Relaxed crystal structures

In36ReTe18Se17 (P3m1), relaxed in r2SCAN+rVV10:
{"group": "P3m1", "cell": {"a": 12.521, "c": 16.845}, "sites": [["In", "1a", 0, 0, 0], ["In", "1a", 0, 0, 0.165], ["In", "1b", "1/3", "2/3", 0.0059], ["In", "1b", "1/3", "2/3", 0.1692], ["In", "1c", "2/3", "1/3", 0.0092], ["In", "1c", "2/3", "1/3", 0.173], ["In", "3d", 0.2229, 0.7771, 0.5042], ["In", "3d", 0.2227, 0.7773, 0.669], ["In", "3d", 0.5556, 0.4444, 0.5053], ["In", "3d", 0.556, 0.444, 0.6697], ["In", "3d", 0.8926, 0.1074, 0.6523], ["In", "3d", 0.9041, 0.0959, 0.4831], ["In", "6e", 0.0009, 0.3309, 0.0107], ["In", "6e", 0.3352, 0.0032, 0.1758], ["Re", "1a", 0, 0, 0.3709], ["Te", "3d", 0.107, 0.893, 0.2648], ["Te", "3d", 0.1128, 0.8872, 0.92], ["Te", "3d", 0.4431, 0.5569, 0.2588], ["Te", "3d", 0.4464, 0.5536, 0.9248], ["Te", "3d", 0.7767, 0.2233, 0.2623], ["Te", "3d", 0.7784, 0.2216, 0.9251], ["Se", "1a", 0, 0, 0.7333], ["Se", "1b", "1/3", "2/3", 0.434], ["Se", "1b", "1/3", "2/3", 0.7414], ["Se", "1c", "2/3", "1/3", 0.4356], ["Se", "1c", "2/3", "1/3", 0.7411], ["Se", "6e", 0.0015, 0.3365, 0.4357], ["Se", "6e", 0.3294, 0.0033, 0.7328]]}

In36RuTe18Se17 (P3m1), relaxed in r2SCAN+rVV10:
{"group": "P3m1", "cell": {"a": 12.548, "c": 16.643}, "sites": [["In", "1a", 0, 0, 0], ["In", "1a", 0, 0, 0.1672], ["In", "1b", "1/3", "2/3", 0.0029], ["In", "1b", "1/3", "2/3", 0.1681], ["In", "1c", "2/3", "1/3", 0.0064], ["In", "1c", "2/3", "1/3", 0.1721], ["In", "3d", 0.223, 0.777, 0.5017], ["In", "3d", 0.2226, 0.7774, 0.6685], ["In", "3d", 0.5553, 0.4447, 0.5035], ["In", "3d", 0.5555, 0.4445, 0.6699], ["In", "3d", 0.8933, 0.1067, 0.6459], ["In", "3d", 0.9074, 0.0926, 0.4725], ["In", "6e", 0.0009, 0.331, 0.01], ["In", "6e", 0.3306, 0.0016, 0.1771], ["Ru", "1a", 0, 0, 0.3641], ["Te", "3d", 0.1062, 0.8938, 0.2682], ["Te", "3d", 0.1124, 0.8876, 0.9185], ["Te", "3d", 0.4431, 0.5569, 0.2575], ["Te", "3d", 0.4468, 0.5532, 0.9225], ["Te", "3d", 0.7763, 0.2237, 0.2621], ["Te", "3d", 0.7788, 0.2212, 0.9228], ["Se", "1a", 0, 0, 0.7297], ["Se", "1b", "1/3", "2/3", 0.4319], ["Se", "1b", "1/3", "2/3", 0.7407], ["Se", "1c", "2/3", "1/3", 0.4349], ["Se", "1c", "2/3", "1/3", 0.7403], ["Se", "6e", 0.0018, 0.3375, 0.434], ["Se", "6e", 0.3284, 0.0038, 0.7309]]}

In36OsTe18Se17 (P3m1), relaxed in r2SCAN+rVV10:
{"group": "P3m1", "cell": {"a": 12.557, "c": 16.59}, "sites": [["In", "1a", 0, 0, 0], ["In", "1a", 0, 0, 0.1683], ["In", "1b", "1/3", "2/3", 0.0013], ["In", "1b", "1/3", "2/3", 0.1669], ["In", "1c", "2/3", "1/3", 0.0053], ["In", "1c", "2/3", "1/3", 0.1714], ["In", "3d", 0.2233, 0.7767, 0.5007], ["In", "3d", 0.2226, 0.7774, 0.668], ["In", "3d", 0.5553, 0.4447, 0.5027], ["In", "3d", 0.5554, 0.4446, 0.6695], ["In", "3d", 0.8934, 0.1066, 0.6427], ["In", "3d", 0.9069, 0.0931, 0.4681], ["In", "6e", 0.0007, 0.3309, 0.0092], ["In", "6e", 0.3301, 0.0023, 0.1769], ["Os", "1a", 0, 0, 0.3606], ["Te", "3d", 0.1065, 0.8935, 0.2699], ["Te", "3d", 0.1122, 0.8878, 0.9179], ["Te", "3d", 0.4431, 0.5569, 0.2564], ["Te", "3d", 0.447, 0.553, 0.9215], ["Te", "3d", 0.7761, 0.2239, 0.2621], ["Te", "3d", 0.7788, 0.2212, 0.9216], ["Se", "1a", 0, 0, 0.7272], ["Se", "1b", "1/3", "2/3", 0.4304], ["Se", "1b", "1/3", "2/3", 0.7403], ["Se", "1c", "2/3", "1/3", 0.4341], ["Se", "1c", "2/3", "1/3", 0.7398], ["Se", "6e", 0.0025, 0.3391, 0.4327], ["Se", "6e", 0.3278, 0.0041, 0.7297]]}

In36TcTe18Se17 (P3m1), relaxed in r2SCAN+rVV10:
{"group": "P3m1", "cell": {"a": 12.512, "c": 16.92}, "sites": [["In", "1a", 0, 0, 0], ["In", "1a", 0, 0, 0.1638], ["In", "1b", "1/3", "2/3", 0.0058], ["In", "1b", "1/3", "2/3", 0.1687], ["In", "1c", "2/3", "1/3", 0.0083], ["In", "1c", "2/3", "1/3", 0.1715], ["In", "3d", 0.2227, 0.7773, 0.5034], ["In", "3d", 0.2227, 0.7773, 0.6677], ["In", "3d", 0.5555, 0.4445, 0.5043], ["In", "3d", 0.5559, 0.4441, 0.6682], ["In", "3d", 0.8924, 0.1076, 0.6545], ["In", "3d", 0.9042, 0.0958, 0.4867], ["In", "6e", 0.0007, 0.3314, 0.0095], ["In", "6e", 0.3356, 0.0028, 0.1737], ["Tc", "1a", 0, 0, 0.3724], ["Te", "3d", 0.1078, 0.8922, 0.261], ["Te", "3d", 0.1127, 0.8873, 0.9198], ["Te", "3d", 0.4433, 0.5567, 0.2575], ["Te", "3d", 0.446, 0.554, 0.9239], ["Te", "3d", 0.7769, 0.2231, 0.26], ["Te", "3d", 0.7783, 0.2217, 0.924], ["Se", "1a", 0, 0, 0.7345], ["Se", "1b", "1/3", "2/3", 0.4335], ["Se", "1b", "1/3", "2/3", 0.7397], ["Se", "1c", "2/3", "1/3", 0.4349], ["Se", "1c", "2/3", "1/3", 0.7392], ["Se", "6e", 0.0009, 0.3346, 0.4353], ["Se", "6e", 0.3301, 0.0027, 0.7324]]}

In36IrTe18Se17 (P3m1), relaxed in r2SCAN+rVV10:
{"group": "P3m1", "cell": {"a": 12.537, "c": 16.672}, "sites": [["In", "1a", 0, 0, 0], ["In", "1a", 0, 0, 0.1662], ["In", "1b", "1/3", "2/3", 0.0071], ["In", "1b", "1/3", "2/3", 0.172], ["In", "1c", "2/3", "1/3", 0.0101], ["In", "1c", "2/3", "1/3", 0.1753], ["In", "3d", 0.2228, 0.7772, 0.5049], ["In", "3d", 0.2226, 0.7774, 0.6715], ["In", "3d", 0.5553, 0.4447, 0.5065], ["In", "3d", 0.5557, 0.4443, 0.6726], ["In", "3d", 0.8931, 0.1069, 0.651], ["In", "3d", 0.906, 0.094, 0.4788], ["In", "6e", 0.0013, 0.3301, 0.0139], ["In", "6e", 0.3293, 0.0007, 0.181], ["Ir", "1a", 0, 0, 0.3783], ["Te", "3d", 0.1037, 0.8963, 0.2708], ["Te", "3d", 0.1133, 0.8867, 0.9202], ["Te", "3d", 0.4432, 0.5568, 0.2612], ["Te", "3d", 0.4469, 0.5531, 0.9273], ["Te", "3d", 0.7764, 0.2236, 0.265], ["Te", "3d", 0.779, 0.221, 0.927], ["Se", "1a", 0, 0, 0.7341], ["Se", "1b", "1/3", "2/3", 0.4355], ["Se", "1b", "1/3", "2/3", 0.7438], ["Se", "1c", "2/3", "1/3", 0.4377], ["Se", "1c", "2/3", "1/3", 0.7435], ["Se", "6e", 0.0017, 0.3373, 0.4369], ["Se", "6e", 0.3289, 0.0037, 0.7345]]}

PdIn36Te17Se18 (P3m1), relaxed in r2SCAN+rVV10:
{"group": "P3m1", "cell": {"a": 12.442, "c": 17.127}, "sites": [["Pd", "1a", 0, 0, 0], ["In", "3d", 0.0947, 0.9053, 0.0966], ["In", "3d", 0.1069, 0.8931, 0.2592], ["In", "3d", 0.2215, 0.7785, 0.6062], ["In", "3d", 0.2212, 0.7788, 0.7698], ["In", "3d", 0.4435, 0.5565, 0.1004], ["In", "3d", 0.4435, 0.5565, 0.2617], ["In", "3d", 0.5558, 0.4442, 0.6031], ["In", "3d", 0.5559, 0.4441, 0.7659], ["In", "3d", 0.7764, 0.2236, 0.1014], ["In", "3d", 0.7763, 0.2237, 0.2627], ["In", "3d", 0.8891, 0.1109, 0.6032], ["In", "3d", 0.889, 0.111, 0.7661], ["Te", "1a", 0, 0, 0.3538], ["Te", "1b", "1/3", "2/3", 0.0132], ["Te", "1b", "1/3", "2/3", 0.349], ["Te", "1c", "2/3", "1/3", 0.0133], ["Te", "1c", "2/3", "1/3", 0.3513], ["Te", "6e", 0.0006, 0.3279, 0.0183], ["Te", "6e", 0.0015, 0.3322, 0.3448], ["Se", "3d", 0.1083, 0.8917, 0.8393], ["Se", "3d", 0.1115, 0.8885, 0.5339], ["Se", "3d", 0.4437, 0.5563, 0.5362], ["Se", "3d", 0.4454, 0.5546, 0.8373], ["Se", "3d", 0.7781, 0.2219, 0.5332], ["Se", "3d", 0.7779, 0.2221, 0.8355]]}

AgIn36Te17Se18 (Cm), relaxed in r2SCAN+rVV10:
{"group": "Cm", "cell": {"a": 21.626, "b": 12.43, "c": 17.106, "beta": 90.24}, "sites": [["Ag", "2a", 0, 0, 0], ["In", "2a", 0.0927, 0, 0.8862], ["In", "2a", 0.102, 0, 0.7222], ["In", "2a", 0.2114, 0, 0.211], ["In", "2a", 0.2124, 0, 0.3755], ["In", "2a", 0.4363, 0, 0.7214], ["In", "2a", 0.4369, 0, 0.8831], ["In", "2a", 0.547, 0, 0.216], ["In", "2a", 0.5472, 0, 0.3789], ["In", "2a", 0.7664, 0, 0.8818], ["In", "2a", 0.768, 0, 0.72], ["In", "2a", 0.8794, 0, 0.2163], ["In", "2a", 0.8802, 0, 0.3794], ["In", "4b", 0.0461, 0.1669, 0.216], ["In", "4b", 0.0468, 0.1662, 0.3792], ["In", "4b", 0.1038, 0.3329, 0.8805], ["In", "4b", 0.1046, 0.3344, 0.719], ["In", "4b", 0.2129, 0.3337, 0.2162], ["In", "4b", 0.2134, 0.3337, 0.3791], ["In", "4b", 0.2715, 0.1651, 0.7192], ["In", "4b", 0.2721, 0.1649, 0.8805], ["In", "4b", 0.3804, 0.1674, 0.2121], ["In", "4b", 0.3808, 0.1674, 0.3761], ["In", "4b", 0.4392, 0.341, 0.7239], ["In", "4b", 0.4417, 0.3654, 0.8875], ["Te", "2a", 0.3269, 0, 0.6322], ["Te", "2a", 0.3268, 0, 0.9691], ["Te", "2a", 0.6566, 0, 0.9686], ["Te", "2a", 0.6586, 0, 0.631], ["Te", "2a", 0.9938, 0, 0.6297], ["Te", "4b", 0.1597, 0.1649, 0.9645], ["Te", "4b", 0.1596, 0.1655, 0.6356], ["Te", "4b", 0.3274, 0.3345, 0.6376], ["Te", "4b", 0.3268, 0.3357, 0.9652], ["Te", "4b", 0.4914, 0.1692, 0.6384], ["Te", "4b", 0.4918, 0.1776, 0.9628], ["Se", "2a", 0.0968, 0, 0.1403], ["Se", "2a", 0.1031, 0, 0.4483], ["Se", "2a", 0.4358, 0, 0.4463], ["Se", "2a", 0.4366, 0, 0.1443], ["Se", "2a", 0.7685, 0, 0.1466], ["Se", "2a", 0.7697, 0, 0.449], ["Se", "4b", 0.1019, 0.3328, 0.1465], ["Se", "4b", 0.1026, 0.3327, 0.4487], ["Se", "4b", 0.2682, 0.1679, 0.1449], ["Se", "4b", 0.2698, 0.1653, 0.4454], ["Se", "4b", 0.436, 0.3327, 0.4481], ["Se", "4b", 0.4366, 0.3381, 0.1429]]}

In36TcTe18Se17 (P3m1), relaxed in r2SCAN:
{"group": "P3m1", "cell": {"a": 12.6, "c": 17.318}, "sites": [["In", "1a", 0, 0, 0], ["In", "1a", 0, 0, 0.1608], ["In", "1b", "1/3", "2/3", 0.0063], ["In", "1b", "1/3", "2/3", 0.1661], ["In", "1c", "2/3", "1/3", 0.0077], ["In", "1c", "2/3", "1/3", 0.1678], ["In", "3d", 0.2227, 0.7773, 0.4992], ["In", "3d", 0.2227, 0.7773, 0.6604], ["In", "3d", 0.5555, 0.4445, 0.5], ["In", "3d", 0.5558, 0.4442, 0.6609], ["In", "3d", 0.8924, 0.1076, 0.6483], ["In", "3d", 0.9033, 0.0967, 0.4835], ["In", "6e", 0.0008, 0.3314, 0.0093], ["In", "6e", 0.3347, 0.0022, 0.1706], ["Tc", "1a", 0, 0, 0.3721], ["Te", "3d", 0.1072, 0.8928, 0.2554], ["Te", "3d", 0.1126, 0.8874, 0.922], ["Te", "3d", 0.4435, 0.5565, 0.2517], ["Te", "3d", 0.4457, 0.5543, 0.9265], ["Te", "3d", 0.7768, 0.2232, 0.2537], ["Te", "3d", 0.7784, 0.2216, 0.9262], ["Se", "1a", 0, 0, 0.7256], ["Se", "1b", "1/3", "2/3", 0.4315], ["Se", "1b", "1/3", "2/3", 0.7302], ["Se", "1c", "2/3", "1/3", 0.4327], ["Se", "1c", "2/3", "1/3", 0.7296], ["Se", "6e", 0.0011, 0.3347, 0.433], ["Se", "6e", 0.3302, 0.0025, 0.7233]]}
